Relaxed structures: ZnTe/Cd0.75Mg0.25Se on Hg0.625Cd0.375Se(001)

Each layer is strained to the substrate's lattice, and an alloy is one quasirandom cell.

Bulk ZnTe, strained in its (001) plane (ZnTe), relaxed in r2SCAN+rVV10:
{"group": "I-4m2", "cell": {"a": 4.345, "c": 6.021}, "sites": [["Te", "2d", 0, 0.5, 0.75], ["Zn", "2a", 0, 0, 0]]}

Bulk Cd0.75Mg0.25Se, strained in its (001) plane (12 Cd, 4 Mg and 16 Se atoms), relaxed in r2SCAN+rVV10:
32
Lattice="8.6903 0 0 0 8.6903 0 0 0 11.9102" pbc="T T T"
Cd 0.002 0.01 0.724
Cd 4.356 0.015 0.719
Mg 4.346 4.344 0.738
Cd 8.688 4.33 0.739
Se 2.181 0.001 2.231
Se 2.223 4.342 2.193
Se 6.466 4.343 2.199
Se 6.521 8.688 2.243
Cd 2.204 2.182 3.735
Cd 6.493 2.183 3.737
Cd 2.199 6.505 3.738
Cd 6.497 6.502 3.737
Se 0.003 2.172 5.207
Se -0.001 6.514 5.223
Se 4.347 2.173 5.301
Se 4.35 6.517 5.305
Mg 4.348 0.001 6.694
Cd 8.67 0.004 6.736
Mg 4.348 4.344 6.694
Cd 8.673 4.337 6.731
Se 2.224 4.341 8.143
Se 2.227 0 8.154
Se 6.449 0.057 8.199
Se 6.454 4.293 8.185
Cd 6.498 6.517 9.643
Cd 2.198 2.174 9.676
Mg 6.491 2.184 9.67
Cd 2.198 6.512 9.662
Se 8.643 2.173 11.095
Se 0 6.513 11.137
Se 4.396 2.232 11.171
Se 4.352 6.471 11.206

A superlattice of the two layers (19 Cd, 5 Mg, 24 Se, 24 Te and 24 Zn atoms), relaxed in r2SCAN:
96
Lattice="8.6903 0 0 0 8.6903 0 0 0 35.9554" pbc="T T T"
Zn 0.003 0 0.756
Zn 0.003 4.35 0.768
Zn 4.344 4.348 0.77
Zn 4.344 8.689 0.764
Te 2.17 0 2.254
Te 6.522 -0.001 2.251
Te 2.172 4.346 2.261
Te 6.521 4.347 2.257
Zn 2.172 2.172 3.754
Zn 6.52 2.172 3.752
Zn 2.172 6.519 3.756
Zn 6.52 6.519 3.753
Te 0 2.172 5.261
Te 4.346 2.172 5.258
Te 0 6.518 5.262
Te 4.346 6.518 5.259
Zn 0 0 6.766
Zn 4.346 0 6.764
Zn 0 4.345 6.765
Zn 4.346 4.345 6.763
Te 2.174 0 8.269
Te 6.518 0 8.27
Te 2.173 4.345 8.27
Te 6.518 4.345 8.271
Zn 2.173 2.172 9.776
Zn 6.518 2.172 9.776
Zn 2.173 6.518 9.776
Zn 6.518 6.518 9.776
Te 0 2.169 11.279
Te 4.345 2.171 11.278
Te 0 6.52 11.279
Te 4.345 6.519 11.278
Zn 0 0 12.79
Zn 4.345 0 12.784
Zn 0 4.345 12.777
Zn 4.346 4.345 12.778
Te 2.176 -0.001 14.289
Te 6.514 -0.001 14.29
Te 2.172 4.345 14.277
Te 6.519 4.345 14.278
Zn 2.18 2.175 15.786
Zn 6.509 2.176 15.788
Zn 2.18 6.514 15.788
Zn 6.51 6.513 15.789
Te 0.001 2.172 17.271
Te 4.344 2.224 17.294
Te 0 6.515 17.272
Te 4.344 6.469 17.292
Cd 4.346 0.001 18.991
Cd 0 4.343 19.036
Cd 0.003 8.689 19.03
Mg 4.342 4.348 19.06
Se 2.223 4.35 20.507
Se 6.464 4.346 20.498
Se 2.187 8.684 20.541
Se 6.506 8.686 20.535
Cd 2.206 2.179 22.042
Cd 6.487 2.179 22.037
Cd 6.489 6.506 22.044
Cd 2.202 6.509 22.059
Se 8.689 2.173 23.503
Se 8.683 6.515 23.525
Se 4.348 2.172 23.608
Se 4.354 6.516 23.623
Mg 4.356 0.004 24.997
Cd 8.672 0.007 25.034
Mg 4.356 4.34 24.997
Cd 8.673 4.336 25.03
Se 2.234 0.002 26.444
Se 2.231 4.342 26.432
Se 6.45 0.056 26.494
Se 6.454 4.287 26.482
Cd 6.492 6.513 27.935
Cd 2.205 2.177 27.964
Mg 6.496 2.177 27.955
Cd 2.202 6.512 27.951
Se 8.643 2.175 29.371
Se 8.688 6.515 29.418
Se 4.406 2.232 29.455
Se 4.349 6.466 29.503
Cd 4.355 0.017 30.919
Cd 8.687 0.015 30.91
Mg 4.349 4.336 30.935
Cd 8.684 4.331 30.924
Se 2.171 0.008 32.421
Se 6.525 0.003 32.44
Se 2.219 4.338 32.375
Se 6.468 4.342 32.391
Cd 2.179 2.187 33.929
Cd 6.515 2.187 33.936
Cd 2.178 6.505 33.914
Cd 6.515 6.502 33.928
Se 0.006 6.512 35.446
Se 0.004 2.181 35.454
Se 4.344 2.176 35.468
Se 4.342 6.516 35.459
